Relaxed structures: Fm-3m Pt(111) on R-3 Y6WO12(10-11)

12 cells of Pt(111) on 2 of Y6WO12(10-11), with [01-1] along [10-1-2]; the film is strained by +1.0% and +0.2% in the plane and −0.6% along its normal. The learned potential PET-MAD placed the film on the substrate, for up to three pairs of terminations. DFT then relaxed up to 6 Å on each side of the interface, with the rest of the substrate held and the rest of the film rigid, and the same atoms of each slab alone.

The interface (O72Pt72W6Y36), relaxed in r2SCAN+rVV10:
186
Lattice="5.4516 6.3453 0 -7.3853 6.3453 0 0 0 44.8" pbc="T T F"
O -3.039 7.253 6.866
O 3.379 7.253 6.866
O 0.567 2.704 6.982
O -0.4 9.049 6.982
Y -4.775 8.245 7.252
Y 1.644 8.245 7.252
O -3.413 4.144 7.73
O 3.005 4.144 7.73
Y 0.797 4.567 7.899
Y -0.17 10.912 7.899
O -6.019 6.656 8.177
O 0.4 6.656 8.177
Y -0.657 1.414 8.323
Y -1.624 7.759 8.323
O -0.98 3.817 9.093
O -1.947 10.162 9.093
O -4.101 8.564 9.414
O 2.318 8.564 9.414
W -2.797 4.142 9.519
W -3.764 10.488 9.519
O -2.63 6.002 9.696
O 3.789 6.002 9.696
O -4.756 4.468 9.966
O 1.663 4.468 9.966
Y -5.184 6.79 10.399
Y 1.234 6.79 10.399
O 0.281 1.538 10.491
O -0.686 7.883 10.491
Y 0.053 3.515 11.429
O -2.321 3.985 11.377
Y -0.914 9.86 11.429
O -3.288 10.331 11.377
Y -1.908 6.523 11.907
Y 4.51 6.523 11.907
O -6.323 5.676 12.028
O 0.095 5.676 12.028
O -4.012 7.173 12.174
O 2.406 7.173 12.174
O -0.822 2.142 13.025
O -1.789 8.487 13.025
O 1.489 3.639 13.171
O 0.522 9.984 13.171
Y -2.926 2.792 13.292
Y -3.892 9.137 13.292
Y -4.873 5.776 13.763
Y 1.546 5.776 13.763
O -2.496 5.354 13.875
O 3.923 5.354 13.875
O -5.144 7.761 14.618
O 1.274 7.761 14.618
Y 0.318 2.59 14.828
Y -0.649 8.935 14.828
O -0.076 4.934 15.262
O -1.043 11.28 15.262
O -2.151 3.307 15.522
O -3.118 9.653 15.522
W -1.934 5.22 15.722
W 4.485 5.22 15.722
O -0.749 0.787 15.921
O -1.716 7.132 15.921
O -3.792 5.506 16.181
O 2.627 5.506 16.181
Y -4.185 7.85 16.616
Y 2.234 7.85 16.616
O 1.277 2.679 16.825
O 0.31 9.024 16.825
O -1.371 5.086 17.569
O -2.338 11.431 17.569
Y -5.413 4.664 17.681
Y 1.006 4.664 17.681
Y 0.025 1.303 18.152
Y -0.942 7.648 18.152
O -5.356 6.801 18.273
O 1.062 6.801 18.273
O -2.078 1.953 18.418
O -3.045 8.298 18.418
O 0.145 3.267 19.27
O -0.822 9.612 19.27
O -3.967 4.742 19.411
O 2.472 4.749 19.405
Y -1.958 3.915 19.536
Y -2.933 10.236 19.544
Y -3.933 6.892 20.014
Y 2.515 6.906 19.996
O -1.599 6.484 20.083
O 4.891 6.473 20.115
O -4.187 8.871 20.927
O 2.282 8.887 20.939
Y 1.279 3.728 21.071
Y 0.327 10.023 21.053
O 0.815 6.047 21.25
O -5.522 5.971 21.514
O -1.198 4.442 21.733
O -2.214 10.769 21.78
W -0.958 6.319 21.905
W 5.384 6.293 21.974
O 0.114 1.927 22.098
O -0.884 8.277 22.084
O -2.811 6.54 22.491
O 3.562 6.561 22.481
Y -2.181 2.715 22.948
Y -3.189 8.943 22.941
O -4.274 3.7 23.156
O 2.191 3.79 23.17
O -0.108 6.327 23.615
O -6.761 6.314 23.725
Y -4.546 5.741 23.797
Y 2.065 5.743 24.106
Y 0.936 2.247 24.224
Y 0.02 8.494 24.227
O -0.816 3.548 24.473
O -4.389 7.785 24.466
O 2.227 7.92 24.547
O -1.93 9.428 24.628
Pt -0.923 4.016 26.439
Pt -4.465 7.396 26.546
Pt -3.618 4.654 26.552
Pt 2.708 8.256 26.58
Pt -2.594 9.467 26.562
Pt 1.882 3.635 26.699
Pt 3.724 5.669 26.679
Pt -1.767 6.715 26.691
Pt -0.856 11.554 26.736
Pt 0.065 1.388 26.801
Pt 0.897 6.155 26.796
Pt 0.05 8.893 26.942
Pt -2.005 5.081 28.833
Pt -1.169 2.461 28.893
Pt -4.75 5.674 28.911
Pt -2.97 7.78 28.892
Pt -5.72 8.263 28.919
Pt -3.903 10.382 28.899
Pt 0.674 4.526 28.978
Pt 5.264 6.166 29.02
Pt 2.497 6.691 28.992
Pt -0.26 7.228 29.044
Pt 1.619 9.377 28.99
Pt -1.194 9.922 29.062
Pt -3.232 6.15 31.148
Pt -4.2 8.782 31.148
Pt 0.432 2.94 31.177
Pt -2.302 3.526 31.156
Pt 2.241 5.079 31.191
Pt -0.503 5.602 31.196
Pt -5.991 6.671 31.194
Pt 4.051 7.227 31.201
Pt 1.304 7.754 31.217
Pt -1.468 8.274 31.224
Pt 0.386 10.409 31.211
Pt -2.416 10.925 31.22
Pt 0.16 1.381 33.416
Pt 1.977 3.496 33.416
Pt -0.777 4.024 33.416
Pt -3.532 4.553 33.416
Pt 3.795 5.611 33.416
Pt 1.04 6.139 33.416
Pt -1.715 6.668 33.416
Pt -4.47 7.197 33.416
Pt 2.857 8.255 33.416
Pt 0.102 8.783 33.416
Pt -2.653 9.312 33.416
Pt -0.836 11.427 33.416
Pt -1.067 2.438 35.648
Pt 0.75 4.554 35.648
Pt -2.005 5.082 35.648
Pt -4.76 5.611 35.648
Pt 2.567 6.669 35.648
Pt -0.188 7.197 35.648
Pt -2.943 7.726 35.648
Pt -5.698 8.255 35.648
Pt 1.629 9.312 35.648
Pt -1.126 9.841 35.648
Pt -3.881 10.37 35.648
Pt -2.063 12.485 35.648
Pt 0.462 2.969 37.92
Pt -2.293 3.498 37.92
Pt 2.28 5.084 37.92
Pt -0.475 5.613 37.92
Pt -3.23 6.141 37.92
Pt -5.985 6.67 37.92
Pt 4.097 7.199 37.92
Pt 1.342 7.728 37.92
Pt -1.413 8.256 37.92
Pt -4.168 8.785 37.92
Pt 0.404 10.371 37.92
Pt -2.351 10.9 37.92

The strained slab of Fm-3m Pt(111) alone (Pt72), relaxed in r2SCAN+rVV10:
72
Lattice="5.4516 6.3453 0 -7.3853 6.3453 0 0 0 25.6" pbc="T T F"
Pt 0.095 1.442 7.217
Pt 1.912 3.557 7.217
Pt -0.843 4.086 7.217
Pt -3.598 4.615 7.217
Pt 3.729 5.672 7.217
Pt 0.975 6.201 7.217
Pt -1.78 6.73 7.217
Pt -4.535 7.259 7.217
Pt 2.792 8.316 7.217
Pt 0.037 8.845 7.217
Pt -2.718 9.374 7.217
Pt -0.901 11.489 7.217
Pt 1.63 1.958 9.482
Pt -1.125 2.486 9.482
Pt 3.447 4.072 9.482
Pt 0.692 4.601 9.482
Pt -2.063 5.13 9.482
Pt -4.818 5.659 9.482
Pt 5.264 6.188 9.482
Pt 2.51 6.716 9.482
Pt -0.245 7.245 9.482
Pt -3 7.774 9.482
Pt 1.572 9.36 9.482
Pt -1.183 9.889 9.482
Pt 0.408 3.005 11.698
Pt -2.347 3.533 11.698
Pt 2.225 5.12 11.698
Pt -0.53 5.648 11.698
Pt -3.285 6.177 11.698
Pt -6.039 6.706 11.698
Pt 4.043 7.235 11.698
Pt 1.288 7.763 11.698
Pt -1.467 8.292 11.698
Pt -4.222 8.821 11.698
Pt 0.35 10.407 11.698
Pt -2.405 10.936 11.698
Pt 0.128 1.407 13.915
Pt 1.945 3.522 13.915
Pt -0.81 4.051 13.915
Pt -3.565 4.58 13.915
Pt 3.762 5.637 13.915
Pt 1.007 6.166 13.915
Pt -1.748 6.695 13.915
Pt -4.503 7.224 13.915
Pt 2.824 8.281 13.915
Pt 0.069 8.81 13.915
Pt -2.686 9.339 13.915
Pt -0.868 11.454 13.915
Pt 1.655 1.936 16.147
Pt -1.1 2.465 16.147
Pt 3.472 4.051 16.147
Pt 0.717 4.58 16.147
Pt -2.038 5.109 16.147
Pt -4.793 5.638 16.147
Pt 5.289 6.167 16.147
Pt 2.534 6.695 16.147
Pt -0.22 7.224 16.147
Pt -2.975 7.753 16.147
Pt 1.597 9.339 16.147
Pt -1.158 9.868 16.147
Pt 0.43 2.995 18.419
Pt -2.325 3.524 18.419
Pt 2.247 5.111 18.419
Pt -0.508 5.639 18.419
Pt -3.263 6.168 18.419
Pt -6.018 6.697 18.419
Pt 4.064 7.226 18.419
Pt 1.309 7.754 18.419
Pt -1.446 8.283 18.419
Pt -4.201 8.812 18.419
Pt 0.371 10.398 18.419
Pt -2.383 10.927 18.419

The interface (O72Pt72W6Y36), relaxed in r2SCAN+rVV10:
186
Lattice="5.4516 6.3453 0 -7.3853 6.3453 0 0 0 44.8" pbc="T T F"
O -0.957 5.698 6.61
O -1.924 12.043 6.61
O -2.548 2.606 6.887
O -3.515 8.952 6.887
Y -2.742 6.558 6.987
Y 3.676 6.558 6.987
O -3.786 4.826 8.01
O 2.632 4.826 8.01
O -5.138 7.383 8.02
O 1.28 7.383 8.02
W -4.839 9.185 8.083
W 1.58 9.185 8.083
O 0.691 3.163 8.22
O -0.276 9.508 8.22
Y -6.251 5.489 8.431
Y 0.167 5.489 8.431
O -1.844 6.786 8.871
O 4.575 6.786 8.871
O -3.115 2.874 9.755
O -4.082 9.22 9.755
Y -0.77 2.377 9.858
Y -1.736 8.722 9.858
O -0.876 4.525 10.309
Y -2.921 5.376 10.258
Y 3.497 5.376 10.258
O -1.843 10.87 10.309
O -5.021 6.01 10.525
O 1.397 6.01 10.525
O -2.716 7.333 11.401
O 3.702 7.333 11.401
O 0.583 2.51 11.554
O -0.384 8.855 11.554
Y -4.832 7.923 11.668
Y 1.586 7.923 11.668
Y 0.579 4.65 12.131
Y -0.388 10.995 12.131
O -3.463 4.229 12.243
O 2.956 4.229 12.243
O -6.111 6.636 12.987
O 0.308 6.636 12.987
Y -0.649 1.464 13.196
Y -1.616 7.81 13.196
O -1.043 3.809 13.63
O -2.009 10.154 13.63
O -4.085 8.527 13.89
O 2.334 8.527 13.89
W -2.9 4.095 14.09
W 3.518 4.095 14.09
O -2.683 6.007 14.29
O 3.736 6.007 14.29
O -4.758 4.38 14.55
O 1.66 4.38 14.55
Y -5.152 6.725 14.984
Y 1.267 6.725 14.984
O 0.31 1.553 15.194
O -0.657 7.899 15.194
O -2.338 3.96 15.937
O -3.305 10.306 15.937
Y 0.039 3.539 16.049
Y -0.928 9.884 16.049
Y -1.908 6.523 16.52
Y 4.51 6.523 16.52
O -6.323 5.676 16.641
O 0.095 5.676 16.641
O -4.012 7.173 16.787
O 2.406 7.173 16.787
O -0.822 2.142 17.638
O -1.789 8.487 17.638
O 1.489 3.639 17.784
O 0.522 9.984 17.784
Y -2.926 2.792 17.905
Y -3.892 9.137 17.905
Y -4.873 5.776 18.376
Y 1.546 5.776 18.376
O -2.496 5.354 18.488
O 3.923 5.354 18.488
O -5.144 7.761 19.231
O 1.274 7.761 19.231
Y 0.304 2.584 19.446
Y -0.656 8.933 19.445
O -0.091 4.926 19.846
O -1.064 11.279 19.839
O -2.164 3.308 20.143
O -3.131 9.651 20.155
W -1.933 5.233 20.338
W 4.481 5.234 20.33
O -0.792 0.793 20.575
O -1.73 7.134 20.573
O -3.794 5.52 20.774
O 2.622 5.496 20.773
Y -4.198 7.851 21.223
Y 2.239 7.856 21.215
O 1.246 2.61 21.44
O 0.311 8.991 21.425
O -1.348 5.059 22.177
O -2.305 11.436 22.173
Y 1.019 4.588 22.307
Y 0.078 10.949 22.321
O 1.03 6.759 22.821
Y -0.929 7.703 22.848
Y 0.022 1.325 22.878
O -5.393 6.765 22.883
O -2.151 1.975 23.147
O -3.113 8.313 23.122
O 2.548 4.72 23.846
O -3.785 4.761 23.808
O 0.173 3.236 23.891
O -0.791 9.617 23.874
Y -1.811 4.007 24.14
Y -2.815 10.366 24.076
Y -3.89 6.75 24.444
Y 2.467 6.754 24.438
O 4.671 6.259 24.776
O -1.59 6.432 24.75
Pt -1.278 6.933 26.697
Pt 4.397 6.026 26.791
Pt 0.678 1.795 26.925
Pt -2.143 2.275 26.91
Pt 2.451 3.895 26.883
Pt -0.301 4.335 26.934
Pt -5.768 5.427 26.938
Pt 0.556 9.121 26.869
Pt -2.141 9.65 26.932
Pt -3.097 4.832 26.982
Pt 1.44 6.479 27.036
Pt -4.02 7.632 27.066
Pt -3.39 10.738 29.123
Pt -0.617 2.775 29.215
Pt -3.377 3.26 29.233
Pt 1.218 4.876 29.227
Pt -1.545 5.418 29.186
Pt -4.289 5.957 29.238
Pt -7.033 6.499 29.182
Pt 3.051 6.984 29.155
Pt 0.214 7.541 29.152
Pt -2.446 8.07 29.188
Pt -0.633 10.19 29.201
Pt -5.242 8.636 29.261
Pt -0.896 1.17 31.411
Pt -1.828 3.822 31.434
Pt -4.57 4.349 31.447
Pt 2.771 5.394 31.409
Pt -0.007 5.942 31.411
Pt -2.751 6.476 31.42
Pt -5.52 6.999 31.446
Pt 1.812 8.021 31.428
Pt -0.929 8.58 31.417
Pt -3.681 9.124 31.432
Pt -1.876 11.228 31.399
Pt 0.922 3.298 31.454
Pt 0.669 1.687 33.646
Pt -2.086 2.216 33.646
Pt 2.486 3.802 33.646
Pt -0.269 4.331 33.646
Pt -3.024 4.86 33.646
Pt -5.779 5.388 33.646
Pt 4.303 5.917 33.646
Pt 1.548 6.446 33.646
Pt -1.207 6.975 33.646
Pt -3.962 7.504 33.646
Pt 0.611 9.09 33.646
Pt -2.144 9.619 33.646
Pt -0.559 2.745 35.879
Pt -3.314 3.274 35.879
Pt 1.258 4.86 35.879
Pt -1.497 5.389 35.879
Pt -4.251 5.918 35.879
Pt -7.006 6.446 35.879
Pt 3.076 6.975 35.879
Pt 0.321 7.504 35.879
Pt -2.434 8.033 35.879
Pt -5.189 8.561 35.879
Pt -0.617 10.148 35.879
Pt -3.372 10.676 35.879
Pt -0.846 1.16 38.151
Pt 0.971 3.275 38.151
Pt -1.784 3.804 38.151
Pt -4.539 4.333 38.151
Pt 2.788 5.39 38.151
Pt 0.033 5.919 38.151
Pt -2.722 6.448 38.151
Pt -5.477 6.977 38.151
Pt 1.85 8.034 38.151
Pt -0.905 8.563 38.151
Pt -3.66 9.092 38.151
Pt -1.842 11.207 38.151

The interface (O72Pt72W6Y36), relaxed in r2SCAN+rVV10:
186
Lattice="5.4516 6.3453 0 -7.3853 6.3453 0 0 0 44.8" pbc="T T F"
O -3.104 2.957 6.756
O -4.07 9.302 6.756
Y -1.005 2.535 6.881
Y -1.972 8.88 6.881
O -0.96 4.581 7.333
O -1.926 10.927 7.333
Y -3.055 5.119 7.382
Y 3.364 5.119 7.382
O -4.982 6.046 7.467
O 1.437 6.046 7.467
O -2.642 7.29 8.209
O 3.776 7.29 8.209
O 0.517 2.553 8.457
Y -4.852 7.969 8.462
Y 1.567 7.969 8.462
O -0.449 8.898 8.457
Y 0.474 4.734 8.988
Y -0.493 11.079 8.988
O -3.574 4.269 9.277
O 2.845 4.269 9.277
O -6.118 6.669 9.946
O 0.3 6.669 9.946
Y -0.646 1.453 10.15
Y -1.613 7.798 10.15
O -1.067 3.812 10.575
O -2.034 10.157 10.575
O -4.063 8.526 10.816
O 2.356 8.526 10.816
W -2.922 4.072 11.087
W 3.497 4.072 11.087
O -2.678 6.007 11.255
O 3.741 6.007 11.255
O -4.735 4.374 11.609
O 1.683 4.374 11.609
Y -5.152 6.725 11.949
Y 1.267 6.725 11.949
O 0.31 1.553 12.158
O -0.657 7.899 12.158
O -2.338 3.96 12.902
O -3.305 10.306 12.902
Y 0.039 3.539 13.014
Y -0.928 9.884 13.014
Y -1.908 6.523 13.485
Y 4.51 6.523 13.485
O -6.323 5.676 13.606
O 0.095 5.676 13.606
O -4.012 7.173 13.752
O 2.406 7.173 13.752
O -0.822 2.142 14.603
O -1.789 8.487 14.603
O 1.489 3.639 14.748
O 0.522 9.984 14.748
Y -2.926 2.792 14.87
Y -3.892 9.137 14.87
Y -4.873 5.776 15.341
Y 1.546 5.776 15.341
O -2.496 5.354 15.453
O 3.923 5.354 15.453
O -5.144 7.761 16.196
O 1.274 7.761 16.196
Y 0.318 2.59 16.405
Y -0.649 8.935 16.405
O -0.076 4.934 16.84
O -1.043 11.28 16.84
O -2.151 3.307 17.1
O -3.118 9.653 17.1
W -1.934 5.22 17.3
W 4.485 5.22 17.3
O -0.749 0.787 17.499
O -1.716 7.132 17.499
O -3.792 5.506 17.759
O 2.627 5.506 17.759
Y -4.185 7.85 18.194
Y 2.234 7.85 18.194
O 1.277 2.679 18.403
O 0.31 9.024 18.403
O -1.371 5.086 19.146
O -2.338 11.431 19.146
Y -5.413 4.664 19.259
Y 1.006 4.664 19.259
Y 0.026 1.363 19.692
Y -0.945 7.705 19.686
O -5.385 6.805 19.823
O 1.03 6.803 19.824
O -2.093 1.946 19.998
O -3.065 8.296 20.004
O 0.173 3.269 20.919
O -0.803 9.614 20.902
O -3.983 4.77 21.022
O 2.44 4.77 21.037
Y -1.972 3.89 21.085
Y -2.944 10.235 21.097
O -1.594 6.367 21.483
O 4.849 6.396 21.501
Y -4.014 6.897 21.593
Y 2.407 6.9 21.593
O -4.154 8.901 22.489
O 2.254 8.922 22.451
Y 0.316 10.105 22.833
Y 1.317 3.767 22.877
O -5.639 6.069 22.99
O 0.767 6.062 22.991
W -1.084 6.368 23.22
W 5.349 6.379 23.243
O -2.118 10.785 23.344
O -1.172 4.418 23.357
O -0.826 8.175 23.503
O 0.203 1.824 23.614
O -2.833 6.601 23.799
O 3.572 6.662 23.755
Y -2.098 2.558 24.32
Y -3.006 8.913 24.343
O 2.586 3.797 24.745
O 1.366 9.763 24.787
Pt 2.835 4.126 26.697
Pt -0.817 7.279 26.741
Pt 1.013 9.434 26.717
Pt 0.114 4.673 26.821
Pt -5.387 5.716 26.839
Pt 4.732 6.236 26.751
Pt 1.952 6.777 26.818
Pt -1.733 9.947 26.837
Pt 1.063 1.965 26.865
Pt -2.589 5.212 26.877
Pt -3.571 7.787 26.924
Pt -1.635 2.532 27.006
Pt 0.766 7.836 29.022
Pt -2.973 10.957 29.033
Pt -2.897 3.59 29.144
Pt 1.7 5.163 29.055
Pt -1.05 5.712 29.125
Pt -6.594 6.726 29.13
Pt 3.512 7.241 29.119
Pt -1.988 8.325 29.094
Pt -4.767 8.873 29.117
Pt -0.179 10.438 29.074
Pt -0.1 3.067 29.158
Pt -3.838 6.203 29.155
Pt -0.403 1.438 31.338
Pt 1.425 3.575 31.339
Pt 3.245 5.651 31.314
Pt 0.496 6.211 31.32
Pt -2.272 6.735 31.337
Pt -5.039 7.266 31.348
Pt 2.298 8.308 31.332
Pt -0.437 8.833 31.295
Pt -3.203 9.37 31.325
Pt -1.404 11.469 31.326
Pt -1.339 4.095 31.353
Pt -4.106 4.611 31.354
Pt 1.152 1.948 33.553
Pt -1.603 2.477 33.553
Pt 2.969 4.063 33.553
Pt 0.214 4.592 33.553
Pt -2.54 5.121 33.553
Pt -5.295 5.65 33.553
Pt 4.787 6.178 33.553
Pt 2.032 6.707 33.553
Pt -0.723 7.236 33.553
Pt -3.478 7.765 33.553
Pt 1.094 9.351 33.553
Pt -1.661 9.88 33.553
Pt -0.075 3.006 35.785
Pt -2.83 3.535 35.785
Pt 1.742 5.121 35.785
Pt -1.013 5.65 35.785
Pt -3.768 6.179 35.785
Pt -6.523 6.708 35.785
Pt 3.559 7.236 35.785
Pt 0.804 7.765 35.785
Pt -1.951 8.294 35.785
Pt -4.706 8.823 35.785
Pt -0.134 10.409 35.785
Pt -2.889 10.938 35.785
Pt -0.363 1.421 38.057
Pt 1.454 3.537 38.057
Pt -1.301 4.065 38.057
Pt -4.056 4.594 38.057
Pt 3.271 5.652 38.057
Pt 0.517 6.18 38.057
Pt -2.238 6.709 38.057
Pt -4.993 7.238 38.057
Pt 2.334 8.296 38.057
Pt -0.421 8.824 38.057
Pt -3.176 9.353 38.057
Pt -1.359 11.468 38.057
